Relaxed surfaces of NaInSi2O6 (C2/c)

Miller indices refer to the conventional cell with roughly a = 9.9 Å, b = 9.2 Å, c = 5.4 Å, beta = 107.2°. A slab's termination, or an adsorbate's site, needn't be the most stable one. Unless it was free, the lattice is the bulk crystal's, which may come from another functional.

A (110) slab (4 In, 4 Na, 24 O and 8 Si atoms), relaxed in r2SCAN:
40
Lattice="5.3816 0 0 1.4882 6.5814 0 0 0 27.4548" pbc="T T F"
O 0.598 0.93 7.277
O 6.075 3.738 7.702
In 1.308 5.728 7.961
Si 0.695 2.205 8.273
O 4.879 6.442 8.583
O 2.04 2.089 9.234
O 4.725 2.107 9.275
Na 4.212 4.393 9.366
Si 3.372 1.158 9.541
O 2.237 5.566 9.788
O 3.272 0.782 11.097
Si 1.974 5.072 11.279
O 5.917 4.256 11.361
Na 1.32 1.877 11.644
O 3.243 4.054 11.591
Si 4.665 4.013 12.435
O 1.959 6.25 12.405
In 4.037 0.665 13.015
O 4.896 2.567 13.051
O 4.652 5.261 13.481
O 2.218 1.32 13.974
O 1.974 4.014 14.404
In 2.833 5.917 14.439
Si 2.205 2.569 15.02
O 4.911 0.332 15.05
Na 5.55 4.704 15.811
O 3.627 2.527 15.864
O 0.953 2.325 16.094
Si 4.896 1.51 16.176
O 3.598 5.799 16.358
O 4.633 1.015 17.667
Si 3.498 5.424 17.914
Na 2.658 2.188 18.089
O 2.145 4.474 18.18
O 4.83 4.493 18.221
O 1.99 0.139 18.872
Si 6.175 4.376 19.182
In 5.561 0.853 19.494
O 0.795 2.843 19.753
O 6.272 5.651 20.178

A (110) slab with OH added as an adsorbate (1 H, 4 In, 4 Na, 25 O and 8 Si atoms, net moment 1 μB), relaxed in r2SCAN with the first 30 atoms held:
42
Lattice="5.3816 0 0 1.4882 6.5814 0 0 0 27.4548" pbc="T T F"
O 0.598 0.93 6.027
O 6.075 3.738 6.452
In 1.308 5.728 6.711
Si 0.695 2.205 7.023
O 4.879 6.442 7.333
O 2.04 2.089 7.984
O 4.725 2.107 8.025
Na 4.212 4.393 8.116
Si 3.372 1.158 8.291
O 2.237 5.566 8.538
O 3.272 0.782 9.847
Si 1.974 5.072 10.029
O 5.917 4.256 10.111
O 3.243 4.054 10.341
Na 1.32 1.877 10.394
Si 4.665 4.013 11.185
O 1.959 6.25 11.155
In 4.037 0.665 11.765
O 4.896 2.567 11.801
O 4.652 5.261 12.231
O 2.218 1.32 12.724
O 1.974 4.014 13.154
In 2.833 5.917 13.189
O 4.911 0.332 13.8
Si 2.205 2.569 13.77
O 3.627 2.527 14.614
Na 5.55 4.704 14.561
O 0.953 2.325 14.844
Si 4.896 1.51 14.926
O 3.598 5.799 15.108
O 4.642 0.978 16.403
Si 3.478 5.464 16.664
O 2.119 4.51 16.911
Na 2.791 2.227 17.015
O 4.804 4.516 16.987
O 1.937 0.16 17.644
Si 6.163 4.446 17.904
In 5.477 0.826 18.272
O 0.895 2.903 18.495
O 6.244 5.614 18.985
O 4.167 2.292 19.081
H 4.388 2.669 19.94

A (110) slab (4 In, 4 Na, 24 O and 8 Si atoms), relaxed in HSE06+D4 with the first 30 atoms held:
40
Lattice="5.3816 0 0 1.4882 6.5814 0 0 0 27.4548" pbc="T T F"
O 0.598 0.93 6.027
O 6.075 3.738 6.452
In 1.308 5.728 6.711
Si 0.695 2.205 7.023
O 4.879 6.442 7.333
O 2.04 2.089 7.984
O 4.725 2.107 8.025
Na 4.212 4.393 8.116
Si 3.372 1.158 8.291
O 2.237 5.566 8.538
O 3.272 0.782 9.847
Si 1.974 5.072 10.029
O 5.917 4.256 10.111
O 3.243 4.054 10.341
Na 1.32 1.877 10.394
Si 4.665 4.013 11.185
O 1.959 6.25 11.155
In 4.037 0.665 11.765
O 4.896 2.567 11.801
O 4.652 5.261 12.231
O 2.218 1.32 12.724
O 1.974 4.014 13.154
In 2.833 5.917 13.189
O 4.911 0.332 13.8
Si 2.205 2.569 13.77
O 3.627 2.527 14.614
Na 5.55 4.704 14.561
O 0.953 2.325 14.844
Si 4.896 1.51 14.926
O 3.598 5.799 15.108
O 4.634 1.023 16.415
Si 3.505 5.422 16.658
Na 2.667 2.188 16.835
O 2.158 4.469 16.925
O 4.841 4.501 16.959
O 1.992 0.139 17.608
Si 6.184 4.378 17.919
In 5.573 0.855 18.221
O 0.791 2.845 18.484
O 6.284 5.659 18.903

A (110) slab with OH added as an adsorbate (1 H, 4 In, 4 Na, 25 O and 8 Si atoms, net moment 1 μB), relaxed in HSE06+D4 with the first 30 atoms held:
42
Lattice="5.3816 0 0 1.4882 6.5814 0 0 0 27.4548" pbc="T T F"
O 0.598 0.93 6.027
O 6.075 3.738 6.452
In 1.308 5.728 6.711
Si 0.695 2.205 7.023
O 4.879 6.442 7.333
O 2.04 2.089 7.984
O 4.725 2.107 8.025
Na 4.212 4.393 8.116
Si 3.372 1.158 8.291
O 2.237 5.566 8.538
O 3.272 0.782 9.847
Si 1.974 5.072 10.029
O 5.917 4.256 10.111
O 3.243 4.054 10.341
Na 1.32 1.877 10.394
Si 4.665 4.013 11.185
O 1.959 6.25 11.155
In 4.037 0.665 11.765
O 4.896 2.567 11.801
O 4.652 5.261 12.231
O 2.218 1.32 12.724
O 1.974 4.014 13.154
In 2.833 5.917 13.189
O 4.911 0.332 13.8
Si 2.205 2.569 13.77
O 3.627 2.527 14.614
Na 5.55 4.704 14.561
O 0.953 2.325 14.844
Si 4.896 1.51 14.926
O 3.598 5.799 15.108
O 4.647 0.984 16.4
Si 3.473 5.451 16.655
O 2.116 4.499 16.904
Na 2.783 2.203 16.993
O 4.803 4.514 16.977
O 1.925 0.147 17.631
Si 6.16 4.441 17.892
In 5.478 0.815 18.256
O 0.892 2.902 18.494
O 6.236 5.617 18.961
O 4.215 2.324 19.054
H 4.428 2.698 19.913
